Relaxed structures from a DFT study of the reaction OMe* + H* → MeOH (ligand's removal by adsorbed hydrogen; following MeOH → OMe* + H*) on bare W(110)

They can include metastable forms and reference structures, such as a clean host or a free molecule. Learned potentials proposed many of the starting structures, and made any amorphous part.

A slab (CH4OW64), relaxed in r2SCAN+rVV10 with the first 32 atoms held:
70
Lattice="10.9511 0 0 -3.6504 10.3248 0 0 0 22.5" pbc="T T F"
W 0.913 1.291 6
W 3.65 1.291 6
W 6.388 1.291 6
W 9.126 1.291 6
W 0 3.872 6
W 2.738 3.872 6
W 5.475 3.872 6
W 8.213 3.872 6
W -0.913 6.453 6
W 1.825 6.453 6
W 4.563 6.453 6
W 7.301 6.453 6
W -1.825 9.034 6
W 0.913 9.034 6
W 3.65 9.034 6
W 6.388 9.034 6
W 0 0 8.235
W 2.738 0 8.235
W 5.476 0 8.235
W 8.213 0 8.235
W -0.913 2.581 8.235
W 1.825 2.581 8.235
W 4.563 2.581 8.235
W 7.301 2.581 8.235
W -1.825 5.162 8.235
W 0.913 5.162 8.235
W 3.65 5.162 8.235
W 6.388 5.162 8.235
W -2.738 7.744 8.235
W 0 7.744 8.235
W 2.738 7.744 8.235
W 5.475 7.744 8.235
W 0.919 1.287 10.486
W 3.653 1.287 10.496
W 6.392 1.292 10.479
W 9.131 1.292 10.472
W -0.003 3.875 10.468
W 2.739 3.869 10.488
W 5.486 3.871 10.475
W 8.217 3.871 10.477
W -0.912 6.452 10.477
W 1.822 6.45 10.473
W 4.562 6.451 10.479
W 7.303 6.451 10.479
W -1.821 9.025 10.472
W 0.91 9.032 10.48
W 3.652 9.032 10.473
W 6.391 9.032 10.479
W -0.898 2.57 12.642
W 7.306 2.553 12.64
W 0.923 5.157 12.643
W 3.638 5.181 12.642
W 9.125 5.152 12.637
W -2.728 7.74 12.636
W 2.744 7.73 12.645
W 5.481 7.738 12.638
W 0.005 7.769 12.642
W 1.899 10.281 12.641
W 4.58 10.319 12.647
W 7.3 10.315 12.634
W 4.606 2.547 12.698
W 1.764 2.625 12.651
W 6.398 5.143 12.655
W -0.882 10.314 12.682
H 4.893 4.261 13.761
O 3.046 1.712 14.049
C 3.001 1.751 15.492
H 2.042 1.346 15.817
H 3.107 2.79 15.808
H 3.825 1.146 15.87

A slab (CH4OW64), relaxed in r2SCAN+rVV10 with the first 32 atoms held:
70
Lattice="10.9511 0 0 -3.6504 10.3248 0 0 0 22.5" pbc="T T F"
W 0.913 1.291 6
W 3.65 1.291 6
W 6.388 1.291 6
W 9.126 1.291 6
W 0 3.872 6
W 2.738 3.872 6
W 5.475 3.872 6
W 8.213 3.872 6
W -0.913 6.453 6
W 1.825 6.453 6
W 4.563 6.453 6
W 7.301 6.453 6
W -1.825 9.034 6
W 0.913 9.034 6
W 3.65 9.034 6
W 6.388 9.034 6
W 0 0 8.235
W 2.738 0 8.235
W 5.476 0 8.235
W 8.213 0 8.235
W -0.913 2.581 8.235
W 1.825 2.581 8.235
W 4.563 2.581 8.235
W 7.301 2.581 8.235
W -1.825 5.162 8.235
W 0.913 5.162 8.235
W 3.65 5.162 8.235
W 6.388 5.162 8.235
W -2.738 7.744 8.235
W 0 7.744 8.235
W 2.738 7.744 8.235
W 5.475 7.744 8.235
W 0.912 1.286 10.481
W 3.65 1.288 10.495
W 6.383 1.291 10.487
W 9.124 1.287 10.473
W -0.001 3.874 10.474
W 2.739 3.877 10.481
W 5.474 3.882 10.474
W 8.213 3.872 10.478
W -0.914 6.454 10.48
W 1.826 6.456 10.473
W 4.561 6.455 10.48
W 7.304 6.452 10.479
W -1.836 9.034 10.472
W 0.909 9.039 10.488
W 3.652 9.032 10.469
W 6.388 9.034 10.479
W 0.026 0.011 12.644
W 8.207 0.002 12.643
W 1.754 2.634 12.636
W 7.326 2.571 12.631
W 10.031 2.58 12.646
W 0.91 5.175 12.648
W 9.111 5.162 12.643
W -2.738 7.749 12.636
W -0.004 7.736 12.632
W 2.726 7.746 12.642
W 5.466 7.749 12.633
W 2.722 0.024 12.682
W 4.554 2.591 12.698
W 3.634 5.149 12.658
W 6.39 5.147 12.654
W 1.885 10.29 12.661
H 4.894 4.267 13.792
O 4.242 0.865 14.062
C 4.291 0.834 15.505
H 5.251 1.242 15.823
H 0.537 10.123 15.83
H 3.467 1.441 15.883

A slab (CH4OW64), relaxed in r2SCAN+rVV10 with the first 32 atoms held:
70
Lattice="10.9511 0 0 -3.6504 10.3248 0 0 0 22.5" pbc="T T F"
W 0.913 1.291 6
W 3.65 1.291 6
W 6.388 1.291 6
W 9.126 1.291 6
W 0 3.872 6
W 2.738 3.872 6
W 5.475 3.872 6
W 8.213 3.872 6
W -0.913 6.453 6
W 1.825 6.453 6
W 4.563 6.453 6
W 7.301 6.453 6
W -1.825 9.034 6
W 0.913 9.034 6
W 3.65 9.034 6
W 6.388 9.034 6
W 0 0 8.235
W 2.738 0 8.235
W 5.476 0 8.235
W 8.213 0 8.235
W -0.913 2.581 8.235
W 1.825 2.581 8.235
W 4.563 2.581 8.235
W 7.301 2.581 8.235
W -1.825 5.162 8.235
W 0.913 5.162 8.235
W 3.65 5.162 8.235
W 6.388 5.162 8.235
W -2.738 7.744 8.235
W 0 7.744 8.235
W 2.738 7.744 8.235
W 5.475 7.744 8.235
W 0.915 1.288 10.475
W 3.656 1.287 10.476
W 6.392 1.281 10.473
W 9.125 1.288 10.479
W 0.001 3.876 10.479
W 2.74 3.876 10.475
W 5.482 3.87 10.493
W 8.216 3.871 10.496
W 7.307 6.45 10.482
W -0.902 6.453 10.469
W 1.826 6.453 10.477
W 4.558 6.454 10.472
W -1.823 9.033 10.48
W 0.914 9.033 10.479
W 3.65 9.033 10.477
W 6.387 9.031 10.474
W 5.492 0.007 12.641
W 8.223 0.017 12.645
W -0.84 2.533 12.642
W 1.832 2.583 12.639
W 0.896 5.149 12.642
W -0.006 7.729 12.637
W 2.741 7.739 12.638
W 5.48 7.738 12.638
W 8.211 7.741 12.63
W -3.643 10.311 12.645
W -0.892 10.319 12.638
W 7.348 2.543 12.68
W 4.565 2.558 12.651
W -1.808 5.142 12.683
W 3.645 5.165 12.652
W 6.352 5.21 12.675
H 4.895 4.243 13.759
O 7.637 4.267 14.058
C 7.613 4.292 15.502
H 6.665 3.869 15.837
H 7.71 5.328 15.829
H 8.449 3.692 15.862

A slab (CH4OW64), relaxed in r2SCAN+rVV10 with the first 32 atoms held:
70
Lattice="10.9511 0 0 -3.6504 10.3248 0 0 0 22.5" pbc="T T F"
W 0.913 1.291 6
W 3.65 1.291 6
W 6.388 1.291 6
W 9.126 1.291 6
W 0 3.872 6
W 2.738 3.872 6
W 5.476 3.872 6
W 8.213 3.872 6
W -0.913 6.453 6
W 1.825 6.453 6
W 4.563 6.453 6
W 7.301 6.453 6
W -1.825 9.034 6
W 0.913 9.034 6
W 3.65 9.034 6
W 6.388 9.034 6
W 0 0 8.235
W 2.738 0 8.235
W 5.476 0 8.235
W 8.213 0 8.235
W -0.913 2.581 8.235
W 1.825 2.581 8.235
W 4.563 2.581 8.235
W 7.301 2.581 8.235
W -1.825 5.162 8.235
W 0.913 5.162 8.235
W 3.65 5.162 8.235
W 6.388 5.162 8.235
W -2.738 7.744 8.235
W 0 7.744 8.235
W 2.738 7.744 8.235
W 5.476 7.744 8.235
W 0.914 1.292 10.48
W 3.655 1.28 10.476
W 6.388 1.287 10.479
W 9.128 1.29 10.473
W 0.002 3.875 10.473
W 2.741 3.871 10.489
W 5.479 3.87 10.497
W 8.215 3.875 10.48
W 4.568 6.448 10.487
W -0.911 6.453 10.478
W 1.821 6.455 10.468
W 7.311 6.452 10.472
W -1.822 9.033 10.48
W 0.914 9.031 10.477
W 3.651 9.029 10.473
W 6.391 9.032 10.48
W 5.505 0.006 12.642
W 7.366 2.527 12.641
W -0.897 2.579 12.645
W 1.804 2.586 12.642
W 9.103 5.149 12.643
W 0.922 5.154 12.644
W -2.731 7.735 12.637
W 0.01 7.748 12.638
W 2.753 7.734 12.643
W 5.484 7.748 12.634
W -3.643 10.321 12.639
W 4.574 10.312 12.647
W 4.61 2.551 12.698
W 6.409 5.137 12.682
W 3.588 5.207 12.651
W -0.891 10.322 12.657
H 3.089 1.708 13.761
O 4.879 4.302 14.049
C 4.827 4.328 15.492
H 3.872 3.904 15.806
H 4.914 5.364 15.82
H 5.658 3.732 15.87
